Relaxed surfaces of EuNa7SiAs7Be8O32 (I-4)

Miller indices refer to the conventional cell with roughly a = 9.8 Å, c = 14.1 Å. A slab's termination, or an adsorbate's site, needn't be the most stable one. Unless it was free, the lattice is the bulk crystal's, which may come from another functional.

A (101) slab (14 As, 16 Be, 2 Eu, 14 Na, 64 O and 2 Si atoms, net moment 13.9 μB), relaxed in r2SCAN with the first 47 atoms held:
112
Lattice="9.8375 0 0 -4.9187 8.5942 0 0 0 30.7157" pbc="T T F"
Be 4.907 0.023 11.916
Be -2.391 4.451 11.937
O -1.215 5.44 11.906
O 8.018 2.986 12.444
O 0.58 7.294 12.426
O 5.615 7.316 12.418
O 3.078 3.044 12.458
O 3.653 0.444 12.906
O 8.62 0.359 12.944
As 7.393 1.509 12.943
As 2.398 1.56 12.923
O 6.11 4.655 12.897
O 1.215 4.775 12.857
Si 0 5.853 12.902
As 4.919 5.86 12.907
O -0.58 5.904 14.419
O 4.223 5.903 14.442
O 6.684 1.542 14.469
O 1.739 1.631 14.469
Na 2.388 4.448 14.837
Na 0 8.514 14.759
Na 0 0.149 14.919
Na -2.391 4.524 14.886
O -1.234 2.68 15.837
Be 0.011 5.881 15.837
O -3.701 6.962 15.797
Be 2.472 1.611 15.93
Be 7.365 1.602 15.943
O 3.668 2.696 15.852
Be 4.926 5.87 15.929
O 1.266 6.955 15.89
O 3.153 0.207 16.381
O 5.612 4.492 16.425
O 8.098 0.237 16.465
O 0.682 4.528 16.523
As 0 3.031 16.931
As 4.919 3.038 16.936
O -1.244 6.19 16.89
As -2.474 7.358 16.877
As 2.521 7.356 16.932
O 1.234 1.884 16.979
O 6.169 1.903 16.988
O 3.753 6.212 16.998
O -3.099 7.398 18.435
O 4.226 3.061 18.476
O -0.682 3.164 18.477
O 1.841 7.431 18.485
O 1.226 4.055 7.734
O 6.272 4.088 7.741
O -1.162 8.39 7.775
O 3.755 8.379 7.796
Be 5.181 3.052 8.032
Be 0.22 2.999 8.244
Be -2.223 7.345 8.211
Be 2.683 7.361 8.217
O 3.175 5.925 8.388
O 0.77 1.603 8.522
O 5.671 1.673 8.531
O -1.657 5.94 8.474
O 3.778 3.336 8.618
As 2.493 4.446 8.751
As -2.354 4.466 8.845
As 0.067 0.128 8.885
As 4.979 0.167 8.856
O -1.135 3.308 8.9
O -3.59 7.595 8.861
O 1.318 7.644 8.886
O 1.928 4.3 10.336
O 9.185 0.03 10.412
O 4.266 0.218 10.398
O 6.764 4.442 10.387
Eu 4.882 2.983 10.899
Na -2.364 7.25 11.054
Na 2.422 7.325 11.1
Na 0.03 3.238 11.152
O 6.16 1.128 11.837
O 1.172 1.222 11.819
O 3.726 5.441 11.775
Be 0 0.102 11.883
Be 2.404 4.459 11.917
Eu -0.078 5.987 19.038
Na 2.385 1.691 19.073
Na 7.402 1.704 19.11
Na 4.91 6.127 19.188
Be 4.894 3.105 19.94
O 1.208 4.168 19.929
O 6.104 4.172 19.878
O -1.279 8.427 19.878
Be -0.026 3.052 19.993
Be -2.587 7.427 20.003
Be 2.435 7.469 20.052
O 3.511 8.55 20.274
O 0.576 1.716 20.485
O 5.559 1.703 20.521
O -1.915 6.03 20.601
O 3.055 6.027 20.609
O -3.839 7.737 20.825
As 4.809 0.267 21.039
O 3.66 3.378 20.96
O -1.273 3.454 20.989
O 1.053 7.611 20.972
Si -0.025 0.316 21.07
As -2.587 4.528 21.089
As 2.417 4.52 21.094
O 4.181 0.467 22.569
O 1.823 4.494 22.638
O 6.587 4.495 22.604
Na 2.906 7.48 22.604
O 9.601 0.406 22.675
Na 0.142 2.733 22.71
Na 4.958 2.817 22.739
Na -2.877 7.952 22.846

A (100) slab (21 As, 24 Be, 3 Eu, 21 Na, 96 O and 3 Si atoms, net moment 20.8 μB), relaxed in r2SCAN with the first 100 atoms held:
168
Lattice="9.8375 0 0 0 14.0947 0 0 0 32.8033" pbc="T T F"
O 6.133 2.614 12.063
O 1.192 2.538 12.164
O 1.234 9.649 12.179
O 6.169 9.671 12.176
O 3.153 7.933 12.649
O 3.099 0.91 12.749
O 7.997 0.965 12.727
O 4.338 4.433 12.698
O 9.142 4.446 12.717
O 8.098 8.005 12.7
O 4.226 11.471 12.734
O 9.156 11.557 12.674
O 1.217 6.09 13.222
O 6.085 13.21 13.249
O 6.184 6.137 13.303
O 1.244 13.129 13.324
Na 7.307 3.478 13.874
Na 2.528 3.569 13.871
Be 4.93 5.226 13.874
As 2.445 7.032 13.881
As 7.439 7.063 13.928
Be 4.911 12.317 13.929
As 7.317 0.015 13.957
Be 0.008 5.27 13.955
Na 7.449 10.526 14.011
Na 2.391 10.616 14.014
Be 9.826 12.273 14.011
As 2.474 14.079 14.003
O 3.675 6.082 14.561
O 8.672 6.162 14.636
O 8.572 13.185 14.582
O 3.701 13.137 14.662
O 1.82 7.957 15.136
O 1.766 0.885 15.236
O 6.658 0.958 15.184
O 0.693 4.424 15.151
O 5.6 4.509 15.21
O 6.76 8.013 15.158
O 0.58 11.48 15.187
O 5.615 11.493 15.167
O 3.685 2.602 15.706
O 8.587 2.623 15.709
O 3.727 9.586 15.72
O 8.623 9.662 15.821
Na 4.919 0 16.402
Be 2.446 1.778 16.409
Be 7.391 1.778 16.394
As 0 3.524 16.402
As 4.919 3.516 16.402
Eu 4.919 7.047 16.402
Na 0 7.327 16.402
Be 2.391 8.869 16.39
Be 7.447 8.869 16.413
Si 0 10.571 16.402
As 4.919 10.579 16.402
Na 0 13.815 16.402
O 1.215 9.662 16.982
O 1.251 2.623 17.094
O 6.153 2.602 17.098
O 6.11 9.586 17.083
O 8.072 0.885 17.567
O 3.179 0.958 17.619
O 4.237 4.509 17.593
O 3.078 8.013 17.645
O 4.223 11.493 17.636
O 9.257 11.48 17.616
O 9.145 4.424 17.652
O 8.018 7.957 17.667
O 6.136 13.137 18.141
O 6.162 6.082 18.243
O 1.166 6.162 18.167
O 1.266 13.185 18.221
As 2.521 0.015 18.847
Be 9.83 5.27 18.848
Na 2.388 10.526 18.793
Na 7.446 10.616 18.79
Be 0.011 12.273 18.793
As 7.364 14.079 18.8
Na 2.531 3.478 18.929
Na 7.31 3.569 18.932
Be 4.907 5.226 18.929
As 7.393 7.032 18.922
As 2.398 7.063 18.875
Be 4.926 12.317 18.874
O 3.653 6.137 19.501
O 8.594 13.129 19.48
O 8.62 6.09 19.581
O 3.753 13.21 19.555
O 6.738 0.91 20.055
O 1.841 0.965 20.077
O 0.696 4.446 20.086
O 5.499 4.433 20.106
O 1.739 8.005 20.103
O 5.612 11.471 20.07
O 0.682 11.557 20.129
O 6.684 7.933 20.155
O 8.646 2.538 20.639
O 8.603 9.649 20.624
O 3.668 9.671 20.628
O 3.704 2.614 20.74
O 3.231 1.312 7.939
O 7.711 1.501 7.899
O 1.62 13.118 8.299
O 6.344 13.146 8.314
As 7.47 0.188 8.837
Na 3.578 3.314 8.836
As 2.716 0.141 8.951
Be 0.393 12.628 9.035
Na 7.231 3.373 9.113
O 8.907 13.381 9.229
Be 5.286 12.663 9.304
O 3.969 13.331 9.692
O 5.375 4.435 10.192
O 5.707 11.484 10.248
O 1.88 0.791 10.318
O 0.548 4.653 10.31
O 0.688 11.635 10.275
O 6.931 0.642 10.404
O 8.661 2.529 10.819
O 3.725 9.644 10.841
O 8.659 9.628 10.824
O 3.72 2.555 10.935
Na 4.858 6.37 11.314
Eu 9.766 0.074 11.427
As 0.028 3.567 11.443
Na 9.76 6.59 11.372
As 0.031 10.635 11.442
Na 4.941 0.435 11.53
Be 2.498 1.782 11.463
Be 7.326 1.796 11.48
Si 4.921 3.521 11.45
As 4.949 10.638 11.456
Be 2.639 9.104 11.772
Be 7.543 9.116 11.76
Be 2.295 9.116 21.043
Be 7.198 9.104 21.031
Na 4.897 0.435 21.274
Be 2.511 1.796 21.324
Be 7.34 1.782 21.34
As 4.889 10.638 21.348
Eu 0.071 0.074 21.376
Si 4.917 3.521 21.353
As 9.809 3.567 21.361
Na 0.077 6.59 21.432
As 9.807 10.635 21.361
Na 4.98 6.37 21.489
O 6.118 2.555 21.868
O 1.176 2.529 21.984
O 1.179 9.628 21.979
O 6.113 9.644 21.962
O 2.907 0.642 22.399
O 7.957 0.791 22.485
O 9.29 4.653 22.493
O 9.15 11.635 22.528
O 4.463 4.435 22.611
O 4.13 11.484 22.555
O 5.869 13.331 23.112
Be 4.552 12.663 23.499
O 0.93 13.381 23.574
Na 2.607 3.373 23.69
Be 9.445 12.628 23.769
As 7.121 0.141 23.852
As 2.367 0.188 23.966
Na 6.259 3.314 23.967
O 3.493 13.146 24.49
O 8.218 13.118 24.504
O 6.606 1.312 24.865
O 2.126 1.501 24.904

A (112) slab (21 As, 24 Be, 3 Eu, 21 Na, 96 O and 3 Si atoms, net moment 19 μB), relaxed in r2SCAN with the first 72 atoms held:
168
Lattice="9.9022 0 0 0 13.9123 0 0 0 30.4757" pbc="T T F"
O 3.541 3.03 12.13
O 8.473 3.086 12.149
O 1.113 2.181 12.243
O 6.042 2.209 12.185
O 5.998 9.06 12.217
O 3.474 10.04 12.211
O 8.414 10.01 12.244
O 1.07 9.047 12.276
O 2.866 0.361 12.706
O 7.812 0.422 12.74
O 2.939 7.337 12.722
O 7.881 7.325 12.681
O 5.412 4.747 12.824
O 0.551 4.865 12.801
O 0.519 11.731 12.844
O 5.444 11.808 12.779
Na 7.389 3.478 14.145
Na 2.674 3.48 14.239
As 2.643 0 14.347
Be 5.098 5.161 14.27
As 7.615 6.923 14.292
As 2.631 6.956 14.335
Be 5.111 12.17 14.319
As 7.539 0.033 14.368
Be 0.17 5.203 14.355
Na 2.535 10.432 14.379
Be 0.164 12.133 14.423
Na 7.787 10.434 14.537
O 5.99 6.534 14.586
O 1.005 13.552 14.591
O 8.516 5.551 14.661
O 1.022 6.576 14.665
O 3.56 12.548 14.718
O 8.511 12.616 14.701
O 5.932 13.543 14.655
O 3.591 5.632 14.777
O 0.518 3.873 15.206
O 5.502 10.858 15.194
O 3.026 1.365 15.259
O 7.92 1.405 15.265
O 5.408 3.87 15.254
O 3.085 8.281 15.29
O 7.96 8.253 15.259
O 0.438 10.883 15.274
Na 5.145 0 16.816
Be 2.647 1.743 16.815
Be 7.634 1.754 16.825
As 0.193 3.478 16.816
Eu 5.145 6.956 16.816
Na 0.224 7.055 16.849
Be 7.702 8.736 16.818
Be 2.598 8.752 16.803
Si 0.193 10.434 16.816
As 5.179 10.488 16.804
Na 0.227 13.814 16.847
As 5.132 3.425 16.851
O 1.156 9.165 17.136
O 3.586 10.042 17.1
O 8.557 9.986 17.081
O 1.111 2.104 17.168
O 6.086 2.091 17.226
O 3.527 3.054 17.195
O 8.49 3.084 17.162
O 6.128 9.137 17.194
O 2.994 0.369 17.631
O 7.955 0.381 17.673
O 0.557 4.852 17.729
O 7.881 7.317 17.657
O 2.925 7.378 17.69
O 5.535 4.775 17.795
O 0.526 11.703 17.774
O 5.567 11.822 17.752
O 2.504 0.438 7.672
O 7.364 7.807 7.841
O 7.317 0.87 7.911
Na 7.413 10.005 8.929
As 2.472 7.061 9.138
As 2.465 0.026 9.227
Na 7.382 3.253 9.229
As 7.43 0.073 9.32
As 7.416 7.046 9.288
O 8.347 5.59 9.411
O 8.324 12.489 9.39
Na 2.827 3.496 9.647
Be 9.805 12.204 9.63
Be 9.852 5.41 9.693
O 3.425 5.664 9.682
Na 2.707 10.436 9.66
O 3.44 12.583 9.674
Be 4.912 5.375 9.838
O 0.914 6.548 9.808
O 0.899 13.36 9.767
O 5.894 6.56 9.873
Be 4.941 12.368 9.87
O 5.925 13.516 9.987
O 0.379 3.955 10.225
O 5.291 10.874 10.247
O 2.771 1.302 10.302
O 5.292 3.943 10.288
O 2.883 8.313 10.312
O 0.335 10.834 10.273
O 7.967 8.258 10.371
O 8.133 1.161 10.457
Be 2.694 1.773 11.842
Be 7.501 1.784 11.847
Be 2.626 8.65 11.821
Be 7.556 8.673 11.842
As 0.153 3.541 11.851
Si 5.083 3.482 11.854
Na 0.215 7.007 11.95
As 0.106 10.365 11.905
As 5.081 10.422 11.888
Eu 0.16 0.079 11.972
Na 5.147 6.937 12.036
Na 5.18 0.159 12.149
Na 2.463 10.569 18.991
Na 7.678 10.507 19.122
Be 0.191 12.101 19.246
Be 0.227 5.157 19.285
As 2.633 6.922 19.324
As 7.643 6.884 19.291
Be 5.193 12.205 19.334
As 2.69 13.857 19.264
As 7.64 13.895 19.282
Na 2.892 3.461 19.423
Be 5.212 5.142 19.394
O 5.977 6.625 19.447
O 3.605 12.482 19.549
O 6.014 13.576 19.548
O 8.55 5.525 19.622
O 3.615 5.596 19.574
O 1.013 6.593 19.583
O 1.071 13.475 19.61
O 8.567 12.52 19.7
Na 7.72 3.337 19.751
O 0.646 3.879 20.119
O 0.489 10.747 20.097
O 5.599 10.871 20.107
O 5.561 3.928 20.241
O 3.07 1.231 20.272
O 8.221 1.192 20.262
O 8.099 8.129 20.341
O 3.112 8.172 20.36
Be 7.551 9.013 21.521
Be 2.64 9.142 21.509
Be 2.694 2.073 21.56
Si 5.202 3.621 21.83
As 0.374 3.662 21.804
Na 5.001 7.054 21.773
As 0.224 10.513 21.757
As 5.266 10.573 21.758
Eu 9.684 0.154 21.851
O 3.658 3.12 21.893
Na 0.251 6.992 21.88
O 3.63 10.172 21.942
O 1.194 2.122 22.039
O 8.638 3.33 21.99
O 6.093 9.063 21.964
O 1.208 9.142 22.08
O 8.553 9.997 22.066
O 6.162 2.435 22.385
O 5.413 5.068 22.516
Be 7.661 2.226 22.551
O 0.867 4.976 22.64
O 0.504 11.932 22.559
O 5.698 11.811 22.723
Na 6.03 0.1 22.789
O 8.191 0.871 23.049

A (110) slab (14 As, 16 Be, 2 Eu, 14 Na, 64 O and 2 Si atoms, net moment 14.4 μB), relaxed in r2SCAN with the first 48 atoms held:
112
Lattice="9.9022 0 0 -0.129 9.9014 0 0 0 29.4407" pbc="T T F"
O 2.111 3.399 11.985
O 7.006 3.394 12.025
O 6.958 8.344 12.093
O 1.931 8.375 12.065
O 7.165 0.84 13.029
O 2.219 0.874 12.967
O 2.076 5.807 13.009
O 7.037 5.766 13.021
Na 4.92 0.033 13.291
Eu 0 0 13.39
As 2.492 2.503 13.357
As 7.389 2.481 13.39
Na 4.887 4.951 13.39
As 2.385 7.42 13.39
As 7.303 7.377 13.423
Na 9.804 4.981 13.488
O 9.026 2.726 13.75
O 4.1 2.79 13.759
O 3.994 7.75 13.77
O 8.928 7.671 13.812
O 1.52 2.836 14.686
O 1.424 7.862 14.714
O 6.471 2.852 14.755
O 6.402 7.746 14.795
Be 4.92 2.454 15.133
Be 4.846 7.44 15.143
Be 9.867 2.557 15.169
Be -0.083 7.355 15.185
O 4.587 0.913 15.494
O 4.464 5.886 15.48
O 9.512 0.979 15.571
O 9.506 5.909 15.599
O 4.529 3.329 16.444
O 9.593 3.409 16.419
O 4.498 8.291 16.473
O 9.51 8.339 16.476
As 4.853 4.938 16.814
As 0.012 0.034 16.921
As 4.951 0 16.868
Na 7.496 2.514 16.87
Na 2.244 2.672 16.868
Si -0.064 4.951 16.868
Na 7.529 7.23 16.868
Na 2.342 7.324 16.866
O 6.557 0.346 17.262
O 1.617 0.378 17.292
O 1.474 5.215 17.316
O 6.445 5.234 17.26
O 7.137 7.495 8.232
Be 3.743 2.407 8.419
O 2.252 2.644 8.427
Be 8.607 7.356 8.352
Be 5.664 7.446 8.528
O 9.722 1.187 8.615
O 9.315 5.967 8.567
O 4.694 6.123 8.568
O 4.43 1.082 8.712
Be 0.798 2.484 8.699
O 4.753 3.446 9.206
O 9.545 8.372 9.189
O 4.837 8.477 9.287
O 9.717 3.471 9.463
Na 2.777 7.412 9.534
Na 7.223 2.543 9.571
As 0.045 0.013 9.774
Si 5.015 0.086 9.837
As 4.93 5.006 9.79
As -0.035 5.088 9.878
O 1.619 0.218 10.325
O 6.512 0.493 10.348
O 6.525 5.19 10.32
O 1.537 5.515 10.317
Na 7.561 7.206 10.404
Na 3.021 2.119 10.496
O 4.058 0.182 11.186
O 8.999 0.194 11.217
O 3.966 5.271 11.175
O 8.908 5.355 11.273
Be 7.354 0.05 11.546
Be 7.38 4.894 11.639
Be 2.414 5.006 11.576
Be 2.467 9.775 11.55
O 8.855 5.297 18.134
O 8.965 0.414 18.246
O 4.04 0.451 18.219
O 3.937 5.18 18.235
Be 7.406 4.886 18.502
Be 7.418 0.053 18.618
Be 2.277 4.911 18.591
Be 2.422 9.846 18.615
O 1.967 3.33 18.924
O 6.942 3.4 18.889
O 7.022 8.339 18.857
O 2.385 8.251 18.952
O 6.899 5.772 19.91
O 2.128 0.769 19.995
O 7.066 0.892 19.963
O 2.101 5.703 19.987
As 7.414 2.537 20.308
As 7.219 7.423 20.258
As 2.015 2.44 20.361
Eu 4.828 4.698 20.443
Na 9.682 5.217 20.373
As 2.669 7.298 20.359
Na 4.769 0.941 20.548
O 4.324 6.956 20.659
O 8.955 2.908 20.782
Na 0.256 9.32 20.85
O 8.715 7.531 20.967
O 3.473 2.875 21.121
O 6.162 3.021 21.348
O 1.856 7.934 21.631
